Relaxed structures: Fm-3m ScSe(100) on Pnma Ca2GeO4(010)

4 cells of ScSe(100) on 1 of Ca2GeO4(010), with [001] along [001]; the film is strained by +4.1% and −4.0% in the plane and +0.3% along its normal. The learned potential PET-MAD placed the film on the substrate, for up to three pairs of terminations. DFT then relaxed up to 6 Å on each side of the interface, with the rest of the substrate held and the rest of the film rigid, and the same atoms of each slab alone.

The interface (24 Ca, 12 Ge, 48 O, 20 Sc and 20 Se atoms), relaxed in r2SCAN+rVV10:
124
Lattice="5.2371 0 0 0 11.3542 0 0 0 48" pbc="T T F"
O 3.812 9.83 7.438
Ca 4.988 0.56 7.484
O 4.711 2.891 7.896
O 4.401 6.026 8.644
O 1.135 10.409 8.739
Ge 2.886 10.291 8.846
Ge 5.043 4.382 8.855
Ca 5.108 8.162 8.86
O 1.52 4.49 9.017
O 3.558 0.561 9.118
Ca 2.704 2.634 9.254
O 3.619 9.378 10.187
Ca 2.712 5.812 10.342
O 4.139 3.944 10.371
Ca 5.197 11.231 10.643
O 1.077 7.643 10.812
O 1.396 1.783 10.897
O 3.982 1.031 12.245
Ca 5.233 3.231 12.245
O 1.18 5.205 12.182
Ge 0.38 6.785 12.206
O 3.871 6.766 12.217
Ge 2.241 1.061 12.268
Ca 2.645 8.812 12.279
O 1.508 10.787 12.278
O 1.487 1.864 13.638
O 1.132 7.541 13.638
Ca 0 0 13.93
Ca 2.619 5.677 13.93
O 4.105 3.813 14.223
O 3.75 9.49 14.223
O 3.729 0.528 15.623
Ca 2.577 2.505 15.623
O 1.386 4.622 15.623
Ge 4.877 4.583 15.623
O 4.126 6.205 15.623
Ca 0.042 8.182 15.623
O 1.232 10.299 15.623
Ge 2.979 10.26 15.623
O 4.105 3.813 17.023
O 3.75 9.49 17.023
Ca 0 0 17.315
Ca 2.619 5.677 17.315
O 1.487 1.864 17.607
O 1.132 7.541 17.607
Ge 2.258 1.094 19.007
O 4.005 1.055 19.007
Ca 5.195 3.172 19.007
O 1.111 5.149 19.007
O 3.851 6.732 19.007
Ge 0.36 6.771 19.007
Ca 2.66 8.849 19.007
O 1.508 10.826 19.007
O 1.487 1.864 20.407
O 1.132 7.541 20.407
Ca 0 0 20.7
Ca 2.619 5.677 20.7
O 4.105 3.813 20.992
O 3.75 9.49 20.992
O 3.743 0.509 22.414
Ca 2.574 2.473 22.412
O 1.377 4.633 22.385
Ge 4.871 4.595 22.374
O 4.133 6.223 22.366
Ca 0.039 8.204 22.36
O 1.233 10.29 22.404
Ge 2.977 10.262 22.389
O 4.075 3.867 23.778
O 3.743 9.435 23.763
Ca 2.609 5.712 24.007
Ca 5.209 11.294 24.214
O 1.421 1.843 24.353
O 1.122 7.575 24.41
Ca 5.211 3.095 25.647
Ca 2.6 8.861 25.646
Ge 2.262 1.08 25.737
O 3.974 1.196 25.654
O 1.093 5.144 25.698
O 3.853 6.793 25.738
O 1.639 10.805 25.725
Ge 0.355 6.758 25.778
O 1.547 1.999 27.098
O 1.196 7.461 27.205
Ca 2.655 5.63 27.261
Sc 1.425 1.8 29.023
Sc 1.179 7.752 29.34
Se 1.349 10.385 29.31
Se 3.831 7.38 29.382
Se 4.034 1.658 29.496
Se 1.415 4.545 29.544
Sc 3.967 10.223 29.727
Sc 4.068 4.332 29.835
Sc 1.331 10.158 32.133
Se 1.366 1.678 32.183
Se 1.313 7.371 32.161
Sc 3.931 7.54 32.159
Sc 3.984 1.846 32.251
Sc 1.381 4.458 32.251
Se 3.95 10.309 32.306
Se 3.994 4.645 32.355
Sc 1.344 1.743 34.971
Se 3.963 1.743 34.971
Se 1.344 4.582 34.971
Sc 3.963 4.582 34.971
Sc 1.344 7.42 34.971
Se 3.963 7.42 34.971
Se 1.344 10.259 34.971
Sc 3.963 10.259 34.971
Se 1.339 1.732 37.618
Se 3.957 4.571 37.618
Se 1.339 7.409 37.618
Se 3.957 10.248 37.618
Sc 3.959 1.733 37.778
Sc 1.34 4.571 37.778
Sc 3.959 7.41 37.778
Sc 1.34 10.248 37.778
Sc 1.336 1.737 40.183
Sc 3.955 4.576 40.183
Sc 1.336 7.414 40.183
Sc 3.955 10.253 40.183
Se 3.954 1.737 40.567
Se 1.336 4.576 40.567
Se 3.954 7.414 40.567
Se 1.336 10.253 40.567

The strained slab of Fm-3m ScSe(100) alone (20 Sc and 20 Se atoms), relaxed in r2SCAN+rVV10:
40
Lattice="5.2371 0 0 0 11.3542 0 0 0 25.6" pbc="T T F"
Se 3.959 1.727 7.146
Se 1.34 4.57 7.146
Se 3.959 7.403 7.146
Se 1.34 10.246 7.146
Sc 1.34 1.733 7.566
Sc 3.959 4.561 7.567
Sc 1.34 7.412 7.567
Sc 3.958 10.24 7.566
Sc 3.961 1.74 9.951
Sc 1.343 4.562 9.95
Sc 3.961 7.412 9.951
Sc 1.343 10.232 9.95
Se 1.342 1.724 10.149
Se 1.342 7.401 10.15
Se 3.961 10.25 10.15
Se 3.961 4.573 10.15
Sc 1.345 1.737 12.809
Se 3.964 1.737 12.809
Se 1.345 4.576 12.809
Sc 3.964 4.576 12.809
Sc 1.345 7.415 12.809
Se 3.964 7.415 12.809
Se 1.345 10.253 12.809
Sc 3.964 10.253 12.809
Se 1.34 1.726 15.456
Se 3.958 4.565 15.456
Se 1.34 7.403 15.456
Se 3.958 10.242 15.456
Sc 3.96 1.727 15.616
Sc 1.341 4.566 15.616
Sc 3.96 7.404 15.616
Sc 1.341 10.243 15.616
Sc 1.338 1.731 18.02
Sc 3.956 4.57 18.02
Sc 1.338 7.409 18.02
Sc 3.956 10.247 18.02
Se 3.955 1.731 18.405
Se 1.337 4.57 18.405
Se 3.955 7.408 18.405
Se 1.337 10.247 18.405
